Relaxed point defects in TaS3 (C2/m)

Each is one defect in a periodic cell, named by the atoms that it adds and removes. Nearby atoms may have rearranged, and its site needn't be the most stable one. Unless it was free, the lattice is the bulk crystal's, which may come from another functional.

One S vacancy (S53Ta18), relaxed in r2SCAN+rVV10:
71
Lattice="0 -10.0449 0 10.0276 25.1123 0.0315 4.2351 25.1123 14.0554" pbc="T T T"
Ta 6.729 8.343 0.657
Ta 6.729 11.747 0.657
Ta 6.727 15.067 0.691
S 4.191 1.667 0.963
S 4.161 5.022 0.966
S 4.191 8.378 0.963
S 1.6 -3.337 1.196
S 1.618 0 1.198
S 1.6 3.337 1.196
S 8.396 13.362 1.552
S 8.396 16.773 1.552
S 7.385 20.09 2.187
S 6.586 13.371 2.574
S 6.586 16.764 2.574
Ta 2.262 1.666 2.991
Ta 2.233 5.022 2.971
Ta 2.262 8.379 2.991
S 3.899 6.69 3.663
S 3.924 10.045 3.652
S 3.899 13.4 3.663
S 10.549 21.767 3.8
S 10.554 25.112 3.804
S 10.549 28.458 3.8
S 2.177 1.676 5.731
S 2.175 5.022 5.73
S 2.177 8.369 5.731
S 8.654 20.09 5.782
S 8.657 23.439 5.789
S 8.657 26.785 5.789
S 5.021 10.045 6.267
S 5.034 13.393 6.269
S 5.034 16.742 6.269
Ta 10.452 28.463 6.348
Ta 10.452 31.807 6.348
Ta 10.456 25.112 6.351
Ta 3.825 8.365 7.72
Ta 3.825 11.725 7.72
Ta 3.826 15.067 7.718
S 9.244 23.437 7.796
S 9.244 26.787 7.796
S 9.237 30.135 7.789
S 5.623 13.394 8.281
S 5.623 16.741 8.281
S 5.615 20.09 8.282
S 12.103 31.808 8.344
S 12.106 35.157 8.344
S 12.103 38.507 8.344
S 3.728 11.72 10.276
S 3.731 15.067 10.27
S 3.728 18.415 10.276
S 10.391 26.793 10.417
S 10.396 30.135 10.402
S 10.391 33.477 10.417
Ta 12.041 31.804 11.108
Ta 12.036 35.157 11.099
Ta 12.041 38.51 11.108
S 7.708 23.436 11.481
S 7.708 26.789 11.481
S 7.679 30.135 11.482
S 5.889 20.09 12.542
S 5.906 23.443 12.527
S 5.906 26.782 12.527
S 12.717 36.809 12.918
S 12.709 40.18 12.889
S 12.717 43.55 12.918
S 10.127 31.777 13.071
S 10.153 35.157 13.072
S 10.127 38.538 13.071
Ta 7.583 25.112 13.363
Ta 7.567 28.464 13.369
Ta 7.567 31.806 13.369
